Relaxed surfaces of RuSbS (P21/c)

Miller indices refer to the conventional cell with roughly a = 6.2 Å, b = 6.1 Å, c = 6.2 Å, beta = 111.7°. A slab's termination, or an adsorbate's site, needn't be the most stable one. Unless it was free, the lattice is the bulk crystal's, which may come from another functional.

A (010) slab (8 Ru, 8 S and 8 Sb atoms), relaxed in r2SCAN+rVV10:
24
Lattice="6.1997 0 0 -2.29 5.7742 0 0 0 25.2582" pbc="T T F"
S 1.72 0.967 7.232
Sb 3.892 3.638 7.151
Ru -0.001 4.694 8.082
Ru 3.81 1.151 8.228
Sb 0.038 2.149 8.761
S 2.168 4.736 8.825
S 3.299 1.873 10.255
Sb -1.064 5.022 10.332
Ru 2.79 4.015 11.029
Ru 1.155 1.742 11.158
Sb 4.997 0.741 11.885
S 0.652 3.917 11.914
S 1.797 1.03 13.345
Sb 3.852 3.628 13.374
Ru 0.01 4.629 14.1
Ru 3.935 1.128 14.23
Sb 0.081 2.135 14.926
S 2.154 4.76 15.003
S 3.313 1.849 16.433
Sb -1.107 5.036 16.497
Ru 2.665 4.038 17.03
Ru 1.144 1.807 17.176
S 0.575 3.854 18.026
Sb 5.037 0.751 18.107

A (11-1) slab (12 Ru, 12 S and 12 Sb atoms), relaxed in r2SCAN+rVV10:
36
Lattice="6.9733 0 0 -3.476 8.0044 0 0 0 25.9197" pbc="T T F"
S -1.734 4.984 7.412
Sb 1.676 5.248 7.646
Sb -0.077 1.564 8.4
S 3.574 1.752 8.364
Ru 3.854 3.989 8.941
Ru 1.361 7.939 9.046
Ru -0.356 4.123 9.092
Ru 2.126 0.179 9.185
Sb 3.597 6.564 9.589
S -0.123 6.348 9.88
Sb 1.8 3.725 10.584
S 5.118 3.576 10.802
S 1.814 1.183 11.159
Sb 5.181 1.039 11.351
S 3.591 6.411 12.213
Sb -0.067 6.236 12.423
Ru 0.333 0.663 12.896
Ru 4.884 4.631 12.932
Ru 3.143 0.756 13.024
Ru 2.09 4.792 12.987
Sb 0.067 3.188 13.496
S 3.382 3.012 13.706
Sb 5.269 0.381 14.568
S 1.662 0.236 14.761
S 1.855 5.848 15.118
Sb -1.8 5.699 15.335
S 0.123 3.076 16.04
Sb 3.376 2.86 16.331
Ru 1.35 1.241 16.734
Ru 0.356 5.301 16.827
Ru 5.612 1.485 16.874
Ru 3.119 5.435 16.979
Sb 0.077 7.86 17.519
S 3.399 7.672 17.556
Sb -1.676 4.176 18.274
S 1.734 4.44 18.508

A (001) slab (8 Ru, 8 S and 8 Sb atoms), relaxed in r2SCAN+rVV10:
24
Lattice="6.1413 0 0 0 6.1997 0 0 0 24.4764" pbc="T T F"
Sb 0.848 1.112 7.311
S 2.268 4.057 7.575
Ru 3.115 6.155 7.731
S 5.321 5.512 8.242
Ru 0.16 3.37 8.292
Sb 3.88 2.357 8.539
Sb 2.268 6.132 10.127
S 0.813 2.921 10.391
Ru 6.055 5.058 10.487
Ru 3 2.28 11.101
S 3.883 4.418 11.198
Sb 5.35 1.219 11.493
Sb 0.791 4.98 12.983
S 2.259 1.782 13.278
Ru 3.141 3.92 13.376
Ru 0.087 1.142 13.989
S 5.328 3.279 14.086
Sb 3.873 0.067 14.349
Sb 2.261 3.843 15.938
S 0.821 0.688 16.234
Ru 5.981 2.83 16.184
Ru 3.027 0.045 16.746
S 3.874 2.142 16.901
Sb 5.293 5.088 17.166

A (100) slab (8 Ru, 8 S and 8 Sb atoms), relaxed in r2SCAN+rVV10:
24
Lattice="6.1413 0 0 0 6.2117 0 0 0 24.2461" pbc="T T F"
S 3.936 0.216 7.342
S 5.276 3.322 7.342
Ru 5.969 1.187 7.686
Ru 3.243 4.293 7.686
Sb 2.268 1.927 8.298
Sb 0.803 5.033 8.298
Sb 5.339 1.134 10.148
Sb 3.873 4.239 10.148
Ru 2.985 1.913 10.95
Ru 0.086 5.018 10.95
S 0.819 2.805 11.262
S 2.252 5.91 11.262
S 3.889 2.587 12.985
S 5.323 5.693 12.985
Ru 3.156 0.373 13.296
Ru 6.056 3.479 13.296
Sb 0.802 1.152 14.098
Sb 2.269 4.258 14.098
Sb 3.873 0.359 15.948
Sb 5.339 3.464 15.948
Ru 0.173 1.098 16.56
Ru 2.898 4.204 16.56
S 2.206 2.07 16.904
S 0.865 5.175 16.904
